Relaxed point defects in Ga7Se10 (C2)

Each is one defect in a periodic cell, named by the atoms that it adds and removes. Nearby atoms may have rearranged, and its site needn't be the most stable one. Unless it was free, the lattice is the bulk crystal's, which may come from another functional.

Ga in place of one Se atom (Ga29Se39, charge +1), relaxed in r2SCAN+rVV10:
68
Lattice="0 13.3524 0 -6.8844 6.6762 9.4844 6.9237 6.6762 9.8235" pbc="T T T"
Ga -0.646 9.644 1.169
Se -1.302 2.014 1.809
Se -1.049 11.678 2.405
Se -1.326 7.874 2.725
Ga 0.416 2.719 3.241
Se 2.299 6.841 3.305
Ga -0.986 9.863 4.15
Se 1.612 14.002 4.15
Se -0.022 4.317 4.913
Ga 1.105 9.832 5.254
Se -3.01 10.595 5.276
Se -1.956 14.113 5.615
Se 3.699 17.186 5.662
Ga -4.107 8.465 5.824
Ga 2.63 14.985 6.133
Ga -3.362 4.856 6.437
Se -2.226 6.973 6.423
Ga 3.44 11.386 6.509
Se 4.599 13.498 6.533
Ga -0.545 16.03 6.541
Se 1.351 7.849 6.731
Se 1.055 11.632 7.032
Ga -3.577 14.764 7.361
Ga 3.669 7.809 7.491
Se 1.149 15.173 7.924
Se 4.579 10.044 8.125
Se -2.297 16.827 8.076
Ga 0.7 9.608 8.278
Se 5.535 16.098 8.724
Ga -1.904 7.071 8.947
Se -1.677 9.549 8.88
Se -3.124 13.053 9
Ga 5.028 13.699 8.994
Se 3.868 19.676 9.265
Se -0.038 19.146 9.681
Se -3.93 19.755 9.997
Se 3.06 13.025 10.12
Ga -4.982 13.724 10.329
Se -5.125 16.17 10.333
Ga 1.88 20.38 10.361
Se 1.7 9.51 10.477
Ga -0.67 9.596 11.072
Se -4.569 10.044 11.231
Se 2.362 16.751 11.231
Se -1.219 15.193 11.364
Ga -3.696 21.154 11.847
Ga 3.264 14.538 11.89
Se -1.035 11.593 12.372
Se -1.351 21.175 12.607
Ga 0.489 16.077 12.715
Ga 3.493 18.143 12.823
Ga -3.454 11.381 12.857
Se 2.257 20.216 12.871
Ga -2.65 15.023 13.209
Ga 4.117 21.763 13.394
Se 1.733 14.095 13.745
Se -3.704 17.207 13.702
Se 3.096 10.627 13.994
Ga -1.152 23.082 14.122
Se -0.091 17.704 14.328
Ga 1.003 23.555 15.068
Se -1.606 14.012 15.195
Ga -0.505 16.104 16.023
Se 1.209 11.739 16.95
Ga 1.725 18.666 16.956
Se 1.379 15.735 17.446
Ga 1.15 22.695 17.761
Se 0.087 19.135 19.237

Ga in place of one Se atom (Ga29Se39, charge +3), loosely relaxed in r2SCAN+rVV10:
68
Lattice="0 13.3524 0 -6.8844 6.6762 9.4844 6.9237 6.6762 9.8235" pbc="T T T"
Se -0.085 6.09 0.386
Ga -0.351 8.408 1.154
Se -1.156 1.463 1.905
Ga 0.536 2.673 3.192
Se -1.442 8.183 3.204
Ga -0.633 12.75 3.285
Se 1.697 13.951 4.088
Ga -1.055 10.38 4.195
Se -0.021 4.333 4.738
Ga 1.067 9.977 5.289
Se -1.635 14.069 5.478
Se 3.74 3.811 5.554
Se -3.087 10.679 5.553
Ga -4.083 8.372 5.904
Ga 2.74 14.999 6.147
Ga -3.404 4.726 6.336
Se -2.212 6.817 6.379
Ga -0.378 16.137 6.48
Se 1.37 7.889 6.634
Ga 3.495 11.352 6.555
Se 1.16 11.677 7.183
Ga -3.212 14.458 7.343
Ga 3.692 7.807 7.463
Se -5.562 8.748 7.681
Se 1.253 15.264 7.912
Se -2.294 16.663 7.94
Se 4.675 10.017 8.138
Ga 0.732 9.56 8.263
Se -1.655 9.428 8.788
Ga -1.875 6.95 8.882
Se -2.908 12.79 8.927
Ga 4.925 13.784 8.909
Se 5.352 16.201 9.161
Se 3.85 19.627 9.223
Se -0.053 19.013 9.686
Se -3.937 19.636 9.9
Se 3.115 13.074 10.243
Ga -4.656 13.63 10.21
Ga 1.848 20.283 10.308
Se -5.048 16.108 10.354
Se 1.707 9.412 10.455
Ga -0.678 9.536 10.99
Se -4.581 9.979 11.11
Se -1.332 15.157 11.32
Se 2.366 16.864 11.444
Ga -3.643 21.09 11.675
Ga 3.289 14.645 11.982
Se -1.054 11.579 12.207
Se -1.382 21.143 12.533
Ga 0.424 15.89 12.62
Ga -3.429 11.328 12.736
Se -4.577 13.453 12.698
Se 2.161 20.32 12.89
Ga -2.7 14.989 13.224
Ga 4.064 21.733 13.455
Ga 2.365 18.021 13.601
Se -3.689 17.225 13.722
Se 3.132 10.58 13.844
Se 1.738 14.048 13.766
Ga -1.074 9.786 13.979
Se 0.001 17.625 14.286
Ga 1.082 23.202 14.972
Se -1.596 14 15.158
Se -2.21 20.173 15.983
Ga -0.385 16.013 16.092
Se 1.406 21.208 16.438
Se 1.15 11.672 16.732
Ga 0.829 23.014 17.992

Ga in place of one Se atom (Ga29Se39, charge +5), loosely relaxed in r2SCAN+rVV10:
68
Lattice="0 13.3524 0 -6.8844 6.6762 9.4844 6.9237 6.6762 9.8235" pbc="T T T"
Ga -0.799 9.708 1.39
Se -1.127 11.649 2.722
Ga 0.496 2.333 2.9
Se -1.309 7.885 2.933
Se 2.245 6.814 3.355
Se 1.612 13.723 3.787
Se -0.176 3.987 4.453
Ga -0.939 9.914 4.527
Se 3.544 3.812 5.413
Ga 1.265 9.765 5.443
Se -3.096 10.417 5.481
Se -1.71 13.892 5.56
Ga 2.633 14.924 5.614
Ga -4.057 8.173 5.958
Se -2.099 6.687 6.343
Ga -0.568 15.96 6.355
Ga -3.415 4.668 6.457
Ga 3.595 11.442 6.52
Se 1.688 7.814 6.953
Se 1.236 11.612 7.176
Ga -3.326 14.432 7.351
Se 1.359 15.019 7.646
Ga 3.977 8.097 7.722
Se -5.509 8.505 7.764
Se -2.243 16.576 8.014
Se 4.894 10.3 8.165
Ga 0.866 9.584 8.397
Ga 3.729 14.603 8.495
Se -1.544 9.389 8.727
Ga -1.585 6.909 8.838
Se -3.381 12.759 9.013
Se 5.152 16.554 8.979
Se 0.395 19.065 9.57
Se 4.399 6.971 9.946
Se -3.581 19.482 9.86
Se 3.578 12.957 10.229
Se -5.265 16.262 10.352
Ga 6.226 13.048 10.535
Ga -4.766 13.892 10.464
Ga 1.928 20.494 10.644
Se 1.691 9.58 10.665
Se -4.638 9.904 10.945
Ga -0.746 9.594 10.989
Se 2.358 16.643 11.322
Se 5.198 8.769 11.446
Se -1.257 15.145 11.474
Ga -3.582 21.034 11.57
Se -1.196 11.643 12.136
Ga 3.277 14.517 12.084
Se -1.365 21.187 12.535
Ga -3.569 11.315 12.601
Ga 0.469 15.965 12.821
Ga 3.391 17.961 13.063
Se 2.175 20.076 13.069
Ga -2.601 14.941 13.383
Ga 3.984 21.613 13.556
Se 1.731 13.921 13.795
Se -3.628 17.162 13.769
Ga -1.175 9.896 13.941
Se 3.074 10.469 13.987
Se 0.112 17.633 14.441
Ga 0.942 23.283 15.029
Se -1.545 13.973 15.376
Se -2.279 20.344 15.898
Ga -0.201 16.056 16.145
Se 1.265 21.199 16.427
Se 1.146 11.679 16.825
Ga 0.703 22.961 17.95

Ga in place of one Se atom (Ga29Se39, charge -1), relaxed in r2SCAN+rVV10:
68
Lattice="0 13.3524 0 -6.8844 6.6762 9.4844 6.9237 6.6762 9.8235" pbc="T T T"
Ga -0.639 10.288 1.114
Se -1.155 14.593 1.954
Ga -1.06 12.126 2.604
Se -1.304 8.502 2.739
Ga 0.543 2.41 3.243
Se 2.234 6.795 3.265
Se 1.804 13.859 4.195
Ga -1.012 10.389 4.364
Se -0.041 4.159 4.688
Ga 1.051 9.853 5.376
Se -3.189 10.655 5.421
Se 3.768 3.818 5.568
Se -1.672 13.933 5.576
Ga -4.1 8.447 5.883
Ga 2.803 14.956 6.148
Ga -3.374 4.723 6.346
Se -2.222 6.84 6.376
Ga -0.446 15.991 6.456
Ga 3.523 11.336 6.621
Se 4.683 13.454 6.643
Se 1.361 7.796 6.781
Se 1.17 11.662 7.224
Ga -3.203 14.441 7.382
Ga 3.671 7.763 7.534
Se 1.269 15.279 7.883
Se -2.271 16.683 7.957
Se 4.612 9.945 8.243
Ga 0.723 9.571 8.295
Se -1.68 9.473 8.803
Se 5.3 16.179 8.758
Ga -1.89 6.989 8.871
Se -3.002 12.971 9.162
Ga 5.109 13.762 9.163
Se 3.8 19.606 9.302
Se -6.846 12.433 9.47
Se -0.052 19.093 9.708
Se -3.885 19.628 9.979
Ga -5.003 13.715 10.236
Se -5.091 16.152 10.213
Se 3.128 13.12 10.272
Ga 1.837 20.352 10.432
Se 1.679 9.48 10.494
Ga -0.712 9.556 11.007
Se -4.605 9.902 11.167
Se 2.156 16.827 11.306
Se -1.253 15.206 11.499
Ga -3.611 21.055 11.797
Ga 3.32 14.76 11.94
Se -1.119 11.6 12.209
Se -1.329 21.16 12.573
Ga -3.518 11.339 12.766
Ga 3.482 18.238 12.807
Ga 0.46 16.047 12.874
Se 2.063 20.29 12.943
Ga -2.717 14.942 13.292
Ga 4.069 21.567 13.499
Se 1.818 14.074 13.757
Se -3.717 17.144 13.822
Se 3.226 10.501 13.863
Ga -1.044 9.836 13.991
Se -0.042 17.631 14.548
Ga 1.149 23.162 14.93
Se -1.641 13.933 15.237
Ga -0.422 15.985 16.179
Se 1.447 21.134 16.341
Se 1.18 11.609 16.703
Se 1.326 15.217 17.529
Ga 0.804 22.873 17.889

Ga in place of one Se atom (Ga29Se39, charge -3), relaxed in r2SCAN+rVV10:
68
Lattice="0 13.3524 0 -6.8844 6.6762 9.4844 6.9237 6.6762 9.8235" pbc="T T T"
Se -0.033 5.799 0.109
Ga -0.652 9.589 1.288
Se -1.172 1.93 1.729
Se -1.077 11.628 2.558
Se -1.377 7.856 2.911
Ga 0.504 2.732 3.157
Se 1.714 14.054 4.123
Ga -1.098 9.849 4.313
Se 0.032 4.328 4.812
Ga 1.056 9.886 5.313
Se -3.15 10.556 5.403
Se -1.62 14.036 5.482
Se 3.752 3.953 5.596
Ga -4.183 8.342 5.93
Ga 2.732 15.11 6.075
Ga -3.549 4.661 6.337
Se -2.315 6.83 6.401
Ga -0.529 16.052 6.46
Ga 3.46 11.459 6.554
Se 4.612 13.558 6.611
Se 1.362 7.856 6.72
Se 1.066 11.65 7.127
Ga -3.537 14.413 7.201
Ga 3.681 7.834 7.469
Se 1.239 15.326 7.853
Se -2.308 16.754 7.928
Se 4.567 10.055 8.149
Ga 0.691 9.575 8.301
Se -1.676 9.462 8.84
Ga -1.899 6.961 8.895
Se 5.13 16.171 9.048
Ga 5.017 13.757 9.144
Se 3.906 6.349 9.24
Se -2.92 13.123 9.17
Se 0.045 19.097 9.571
Se -3.902 19.708 10.011
Se 3.029 12.963 10.222
Ga -4.946 13.747 10.184
Se -5.185 16.175 10.423
Ga 1.906 20.349 10.369
Se 1.687 9.474 10.483
Ga -0.71 9.609 11.081
Se -4.501 10.059 11.152
Se 2.345 16.712 11.332
Se -1.244 15.349 11.402
Ga -3.597 21.176 11.809
Ga 3.242 14.486 11.974
Se -1.023 11.731 12.14
Se -1.34 21.261 12.62
Se -4.571 13.507 12.737
Ga -3.371 11.41 12.774
Ga 0.473 16.07 12.824
Se 2.345 20.222 12.845
Ga 3.468 18.104 12.927
Ga -2.723 15.048 13.192
Ga 4.287 21.792 13.398
Se 3.158 10.56 13.819
Se 1.677 14.04 13.785
Se -3.759 17.256 13.752
Ga -0.846 10.11 14.18
Se 0.003 17.706 14.458
Ga 1.272 22.628 15.072
Se -1.636 14.063 15.158
Ga -0.444 16.103 16.123
Ga 1.125 20.363 16.278
Se 1.089 24.858 16.803
Se 1.249 15.326 17.538
Ga 0.904 22.496 17.705

Ga in place of one Se atom (Ga29Se39, charge +2, atomic moments summing to 0.6 μB), loosely relaxed in r2SCAN+rVV10:
68
Lattice="0 13.3524 0 -6.8844 6.6762 9.4844 6.9237 6.6762 9.8235" pbc="T T T"
Ga -0.645 9.645 1.17
Se -1.023 11.692 2.401
Se -1.323 7.899 2.749
Ga 0.404 2.712 3.234
Se 1.603 13.995 4.137
Ga -0.96 9.908 4.164
Se -0.022 4.316 4.904
Ga 1.124 9.849 5.279
Se -3.01 10.623 5.281
Se -1.961 14.119 5.572
Se 3.699 17.193 5.654
Ga -4.044 8.473 5.807
Ga 2.624 14.99 6.111
Ga -3.341 4.846 6.427
Se -2.201 6.962 6.422
Ga 3.448 11.387 6.523
Ga -0.531 16.021 6.525
Se 1.35 7.846 6.727
Se 1.071 11.642 7.057
Ga -3.619 14.809 7.252
Ga 3.657 7.791 7.503
Ga -5.246 11.67 7.517
Se -5.504 9.06 7.67
Se 1.157 15.168 7.915
Se -2.299 16.783 8.07
Se 4.568 10.035 8.155
Ga 0.708 9.606 8.281
Se 5.534 16.101 8.718
Se -3.29 12.922 8.81
Se -1.671 9.539 8.871
Ga 4.974 13.722 8.945
Ga -1.9 7.064 8.952
Se 3.859 19.66 9.27
Se -0.046 19.135 9.686
Se -3.944 19.758 9.975
Se 3.066 13.022 10.139
Ga -5.013 13.714 10.324
Se -5.117 16.148 10.295
Ga 1.869 20.372 10.36
Se 1.7 9.502 10.479
Ga -0.671 9.6 11.065
Se -4.579 10.04 11.222
Se 2.361 16.764 11.244
Se -1.199 15.287 11.408
Se 5.623 8.695 11.604
Ga -3.704 21.145 11.837
Ga 3.269 14.555 11.897
Se -1.048 11.61 12.34
Se -1.358 21.18 12.598
Ga -3.454 11.365 12.845
Se -4.563 13.515 12.758
Ga 0.526 16.125 12.775
Ga 3.516 18.167 12.806
Se 2.255 20.222 12.87
Ga -2.642 15.042 13.227
Ga 4.108 21.783 13.357
Se -3.691 17.223 13.712
Se 1.735 14.114 13.766
Se 3.122 10.666 13.968
Ga -1.156 23.096 14.102
Se 0.012 17.74 14.46
Ga 1.001 23.641 14.997
Se -1.594 14.008 15.212
Se -2.282 20.179 15.993
Ga -0.537 16.088 16.061
Se 1.227 11.75 16.939
Ga 1.136 22.715 17.722
Se 0.036 19.099 19.241

Ga in place of one Se atom (Ga29Se39, charge -2, atomic moments summing to 0.7 μB), relaxed in r2SCAN+rVV10:
68
Lattice="0 13.3524 0 -6.8844 6.6762 9.4844 6.9237 6.6762 9.8235" pbc="T T T"
Ga -0.73 9.636 1.307
Se -1.081 1.969 1.675
Se -1.113 11.676 2.563
Se -1.418 7.894 2.912
Ga 0.581 2.756 3.135
Se 1.74 14.059 4.115
Ga -1.117 9.897 4.322
Se 0.111 4.373 4.776
Ga 1.048 9.89 5.306
Se -3.166 10.604 5.42
Se -1.605 14.115 5.447
Se 3.873 3.902 5.636
Ga -4.214 8.403 5.94
Ga 2.753 15.125 6.061
Ga -3.535 4.734 6.297
Se -2.338 6.896 6.396
Ga -0.45 16.12 6.426
Ga 3.454 11.436 6.546
Se 4.613 13.545 6.64
Se 1.349 7.856 6.703
Ga -3.509 14.859 6.973
Se 1.067 11.66 7.115
Ga 3.665 7.817 7.458
Se 1.26 15.33 7.847
Se -2.23 16.86 7.917
Se 4.553 10.044 8.146
Ga 0.711 9.581 8.293
Se -3.428 13.073 8.703
Ga -1.884 6.979 8.895
Se -1.644 9.479 8.884
Se 5.082 16.196 9.042
Ga 4.845 13.789 9.146
Se 3.928 6.347 9.237
Se 0.07 19.103 9.516
Se 6.765 12.517 9.943
Se -3.889 19.699 9.991
Se 2.906 12.994 10.255
Ga -5.07 13.814 10.264
Ga 1.924 20.349 10.354
Se 1.741 9.468 10.457
Se -5.244 16.213 10.466
Ga -0.633 9.568 11.108
Se -4.389 10.06 11.168
Se 2.312 16.745 11.337
Se -1.281 15.322 11.361
Ga -3.554 21.142 11.802
Ga 3.194 14.517 12.002
Se -0.891 11.662 12.227
Se -1.283 21.164 12.595
Se -4.509 13.455 12.712
Ga -3.241 11.369 12.822
Ga 0.435 16.065 12.787
Se 2.379 20.284 12.849
Ga 3.432 18.134 12.945
Ga -2.72 15.064 13.19
Ga 4.355 21.848 13.312
Se -3.768 17.26 13.737
Se 3.172 10.575 13.803
Se 1.643 14.072 13.812
Ga -0.709 23.21 14.249
Se -0.064 17.699 14.413
Se -1.646 14.057 15.147
Ga 1.519 22.413 15.171
Ga -0.475 16.098 16.104
Se 1.084 24.727 16.739
Ga 1.119 19.718 16.948
Se 1.221 15.372 17.548
Ga 0.778 22.424 17.795

Se in place of one Ga atom (Ga27Se41, charge +1), relaxed in r2SCAN+rVV10:
68
Lattice="0 13.3524 0 -6.8844 6.6762 9.4844 6.9237 6.6762 9.8235" pbc="T T T"
Se -0.017 5.711 0.052
Ga -0.732 9.607 1.381
Se -1.204 1.918 1.802
Se -1.126 11.679 2.535
Se -1.378 7.869 2.947
Ga 0.511 2.713 3.183
Ga -2.618 14.997 3.651
Se 1.73 14.026 4.151
Ga -1.1 9.918 4.33
Se 0.067 4.341 4.833
Ga 1.089 10.038 5.235
Se -3.132 10.555 5.474
Se 3.881 3.835 5.561
Se -1.535 14.013 5.612
Ga -4.248 8.389 5.898
Ga 2.789 15.028 6.109
Se -2.35 6.863 6.32
Ga -3.414 4.697 6.378
Ga -0.386 16.073 6.492
Se 1.32 7.944 6.586
Ga 3.524 11.386 6.566
Se 4.679 13.499 6.638
Se 1.139 11.712 7.127
Ga 3.584 7.843 7.397
Ga -3.155 14.457 7.357
Se 1.351 15.397 7.926
Se -2.265 16.72 8.004
Ga 0.719 9.621 8.23
Se 4.557 9.959 8.209
Se 0.022 19.045 8.726
Ga -2.053 7.037 8.759
Se -1.673 9.477 8.785
Se 5.252 16.135 8.99
Ga 5.03 13.648 9.148
Se -2.986 13.012 9.168
Se 3.583 19.561 9.196
Se -3.8 19.584 10.086
Se 2.979 13.026 10.198
Ga -5.011 13.658 10.23
Se 1.52 20.035 10.207
Se 1.713 9.437 10.436
Se -5.217 16.134 10.371
Ga -0.68 9.607 10.985
Se -4.503 10.013 11.148
Se -1.221 15.29 11.434
Se 2.337 16.741 11.409
Ga -3.608 21.157 11.822
Ga 3.229 14.49 12.013
Se -0.999 11.637 12.21
Se -1.268 21.16 12.504
Se -4.583 13.487 12.737
Ga -3.398 11.384 12.772
Ga 0.459 16.058 12.878
Ga 3.419 18.149 13.027
Se 2.38 20.278 13.137
Ga -2.701 15.017 13.222
Se -3.664 17.266 13.734
Se 1.652 14.007 13.792
Se 3.241 10.529 13.923
Ga -0.949 9.825 13.967
Se 0.017 17.664 14.549
Ga 1.19 23.16 14.98
Se -1.656 13.984 15.203
Ga -0.443 16.026 16.184
Se 1.452 21.169 16.432
Se 1.133 11.608 16.773
Se 1.268 15.25 17.581
Ga 0.772 22.905 17.975

Se in place of one Ga atom (Ga27Se41, charge -1), loosely relaxed in r2SCAN+rVV10:
68
Lattice="0 13.3524 0 -6.8844 6.6762 9.4844 6.9237 6.6762 9.8235" pbc="T T T"
Ga -0.709 9.651 1.369
Se -1.244 1.958 1.793
Se -1.107 11.715 2.533
Se -1.347 7.917 2.934
Ga 0.481 2.704 3.189
Se 2.28 6.868 3.235
Se 1.718 14.028 4.129
Ga -1.079 9.965 4.334
Se 0.051 4.336 4.849
Ga 1.063 9.969 5.347
Se -3.142 10.56 5.432
Se 3.816 3.831 5.572
Se -1.538 14.034 5.58
Ga -4.212 8.379 5.86
Ga 2.751 15.003 6.112
Ga -3.424 4.74 6.314
Se -2.321 6.874 6.306
Ga -0.413 16.089 6.527
Ga 3.497 11.378 6.594
Se 4.664 13.497 6.62
Se 1.334 7.918 6.677
Se 1.145 11.645 7.174
Ga -3.205 14.428 7.282
Ga 3.649 7.761 7.35
Se 1.312 15.324 7.929
Se -2.383 16.68 7.939
Se 4.592 9.921 8.168
Ga 0.902 9.536 8.454
Ga -1.964 6.938 8.784
Se -1.552 9.367 8.823
Se 3.545 19.303 8.866
Se 5.285 16.183 8.973
Se -2.994 12.999 9.109
Ga 5.063 13.713 9.119
Se -0.277 18.638 9.169
Se -6.867 12.436 9.483
Se -3.931 19.702 9.995
Se 1.543 19.896 9.953
Se 3.067 13.077 10.196
Ga -4.982 13.687 10.211
Se -5.191 16.168 10.347
Se 1.758 9.856 10.631
Ga -0.561 9.619 11.015
Se -4.546 10.039 11.165
Se -1.239 15.354 11.378
Se 2.378 16.784 11.365
Ga -3.611 21.173 11.787
Ga 3.265 14.568 11.979
Se -1.11 11.66 12.216
Se -1.296 21.179 12.519
Ga -3.46 11.412 12.789
Ga 0.472 16.106 12.799
Ga 3.404 18.229 12.995
Ga -2.701 15.065 13.183
Se 2.346 20.31 13.17
Ga 4.247 21.675 13.454
Se 1.659 14.058 13.731
Se -3.726 17.261 13.754
Ga -1.021 9.852 13.947
Se 3.201 10.554 13.889
Se 0.009 17.702 14.479
Ga 1.138 23.202 14.94
Se -1.604 14.019 15.097
Ga -0.433 16.051 16.105
Se 1.398 21.196 16.385
Se 1.125 11.641 16.746
Se 1.27 15.281 17.513
Ga 0.798 22.934 17.95

Se in place of one Ga atom (Ga27Se41, charge -3), loosely relaxed in r2SCAN+rVV10:
68
Lattice="0 13.3524 0 -6.8844 6.6762 9.4844 6.9237 6.6762 9.8235" pbc="T T T"
Ga -0.69 9.528 1.371
Se -1.282 1.907 1.767
Se -0.968 11.58 2.563
Se -1.334 7.802 2.939
Ga 0.363 2.729 3.22
Se 2.205 6.998 3.192
Se 1.503 14.047 4.206
Ga -0.988 9.801 4.39
Se -0.157 4.326 4.864
Ga 1.198 9.827 5.312
Se -3.059 10.492 5.41
Se -1.763 13.997 5.496
Se 3.589 3.969 5.702
Ga -4.103 8.273 5.922
Ga 2.605 15.103 6.136
Ga -3.518 4.746 6.227
Se -2.327 6.752 6.282
Ga 3.51 11.401 6.529
Ga -0.593 16.039 6.505
Se 1.527 7.81 6.638
Se 4.532 13.566 6.728
Se 1.161 11.615 7.073
Ga -3.367 14.462 7.253
Ga 3.813 7.804 7.409
Se 1.086 15.227 7.931
Se -2.511 16.685 7.913
Se 4.692 10.035 8.091
Ga 0.709 9.527 8.269
Se -1.596 9.377 8.411
Se -3.068 12.956 9.01
Se 5.174 16.111 9.033
Se 4.261 6.238 9.081
Ga 4.961 13.627 9.174
Se 0.363 19.029 9.278
Ga -1.279 7.356 9.726
Se 6.893 12.407 9.849
Se -3.456 19.753 10.123
Se 2.067 9.296 10.184
Ga -5.002 13.666 10.172
Se -5.226 16.144 10.19
Ga 2.219 20.21 10.165
Se 3 12.913 10.283
Se -4.663 10.082 11.257
Se -1.208 15.417 11.332
Se 2.451 16.646 11.298
Se -0.073 8.488 11.593
Ga -3.764 21.218 11.908
Ga 3.264 14.436 12.028
Se -1.325 11.738 12.255
Se 2.357 20.049 12.73
Ga 0.527 16.095 12.768
Ga -3.558 11.51 12.866
Ga 3.564 18.008 12.949
Ga -2.657 15.051 13.141
Se -1.784 21.061 13.207
Ga 4.114 21.645 13.338
Se -3.671 17.281 13.689
Se 3.018 10.454 13.797
Se 1.65 14.057 13.763
Ga -1.253 10.001 13.871
Se 0.108 17.728 14.427
Ga 0.912 23.217 14.842
Se -1.534 14.08 15.065
Ga -0.348 16.09 16.069
Se 1.246 21.164 16.288
Se 1.016 11.637 16.702
Se 1.324 15.317 17.518
Ga 0.64 22.921 17.842

Se in place of one Ga atom (Ga27Se41, charge -5), loosely relaxed in r2SCAN+rVV10:
68
Lattice="0 13.3524 0 -6.8844 6.6762 9.4844 6.9237 6.6762 9.8235" pbc="T T T"
Se -1.263 1.908 1.792
Se -0.996 11.497 2.646
Ga 0.412 2.738 3.186
Se -1.377 7.529 3.321
Se 1.641 14.091 4.157
Ga -0.991 9.68 4.321
Se -0.008 4.36 4.858
Se 3.649 3.964 5.494
Ga 1.09 9.712 5.456
Se -3.017 10.467 5.477
Se -1.549 14.057 5.589
Ga -4.196 8.371 5.852
Ga 2.755 15.039 6.109
Ga -3.438 4.736 6.36
Se -2.354 6.855 6.437
Se 4.559 13.456 6.528
Ga -0.438 16.096 6.538
Se 1.617 7.647 6.633
Ga 3.409 11.357 6.591
Ga -3.264 14.474 7.236
Se 1.124 11.293 7.324
Ga 3.906 7.57 7.508
Se 1.292 15.33 7.924
Se -2.391 16.669 7.972
Se 4.618 9.966 8.096
Se 5.17 16.339 8.225
Ga 1.034 8.915 8.705
Ga -2.094 6.884 8.897
Se -1.517 9.264 8.875
Se 4.741 6.198 9.047
Se -3.077 12.995 9.022
Ga 5.071 14.056 9.083
Se -0.256 18.744 9.073
Se 3.109 13.219 10.12
Ga -5.056 13.799 10.095
Se -5.348 16.194 10.232
Se -4.01 19.67 10.175
Se 1.11 20.303 10.155
Se 1.771 10.039 10.803
Ga 5.787 15.987 11.017
Ga -0.508 9.536 11.057
Se -4.645 10.067 11.113
Se -1.174 15.476 11.316
Se 2.516 16.772 11.42
Ga -3.675 21.26 11.85
Ga 3.44 14.51 12.047
Se -1.206 11.683 12.107
Se -4.615 13.65 12.586
Ga -3.545 11.498 12.695
Se -1.396 21.291 12.677
Ga 0.573 16.114 12.774
Ga -2.67 15.143 13.1
Ga 3.591 18.199 13.051
Se 2.387 20.2 13.233
Ga 4.211 21.646 13.439
Se 1.676 14.052 13.714
Se -3.808 17.225 13.742
Se 3.223 10.55 13.922
Ga -1.117 10.049 13.982
Se 0.067 17.701 14.457
Ga 1.077 23.354 14.931
Se -1.575 14.075 14.962
Ga -0.459 16.048 16.059
Se 1.366 21.316 16.32
Se 1.151 11.767 16.722
Se 1.264 15.313 17.476
Ga 0.633 23.059 17.879
Se -0.014 19.249 19.185

Se in place of one Ga atom (Ga27Se41, charge -2, atomic moments summing to 0.7 μB), loosely relaxed in r2SCAN+rVV10:
68
Lattice="0 13.3524 0 -6.8844 6.6762 9.4844 6.9237 6.6762 9.8235" pbc="T T T"
Ga -0.715 9.554 1.371
Se -1.042 11.611 2.55
Se -1.346 7.821 2.933
Ga 0.379 2.728 3.215
Se 1.504 14.022 4.204
Ga -1.034 9.835 4.374
Se -0.123 4.33 4.861
Ga 1.166 9.835 5.276
Se -3.113 10.523 5.381
Se -1.744 14.006 5.509
Se 3.572 3.945 5.679
Ga -4.1 8.277 5.913
Ga 2.611 15.051 6.141
Ga -3.475 4.767 6.272
Se -2.299 6.785 6.32
Ga 3.525 11.38 6.493
Ga -0.568 16.049 6.508
Se 1.488 7.807 6.621
Se 4.555 13.546 6.703
Se 1.179 11.626 7.033
Ga -3.325 14.48 7.285
Ga 3.783 7.774 7.364
Se 1.114 15.25 7.939
Se -2.461 16.7 7.946
Se 4.673 9.994 8.062
Ga 0.72 9.549 8.224
Se -1.6 9.49 8.373
Se -3.062 12.959 9.032
Se 5.193 16.11 9.013
Se 4.2 6.242 9.078
Ga 4.98 13.627 9.164
Se 0.296 19.122 9.448
Ga -1.379 7.456 9.625
Se 6.892 12.39 9.848
Se -3.488 19.779 10.096
Se 2.048 9.383 10.18
Se 2.999 12.935 10.248
Ga -5.011 13.655 10.176
Ga 2.221 20.291 10.189
Se -5.226 16.135 10.258
Se -4.641 10.021 11.217
Se -1.187 15.26 11.325
Se 2.41 16.654 11.281
Se -0.146 8.719 11.546
Se 5.632 8.616 11.598
Ga -3.756 21.176 11.935
Ga 3.261 14.442 12.007
Se -1.215 11.538 12.225
Se -4.624 13.57 12.674
Se 2.34 20.131 12.737
Ga -3.515 11.413 12.809
Ga 0.511 16.041 12.756
Ga 3.486 18.031 12.924
Ga -2.658 15.019 13.131
Se -1.721 21.035 13.183
Ga 4.132 21.689 13.373
Se -3.676 17.239 13.656
Se 3.017 10.488 13.835
Se 1.671 14.032 13.761
Ga -1.236 9.936 14.055
Se 0.063 17.687 14.392
Ga 0.962 23.223 14.945
Se -1.546 14.016 15.045
Ga -0.355 16.055 16.049
Se 1.287 21.161 16.339
Se 1.058 11.645 16.768
Se 1.314 15.303 17.503
Ga 0.68 22.919 17.896
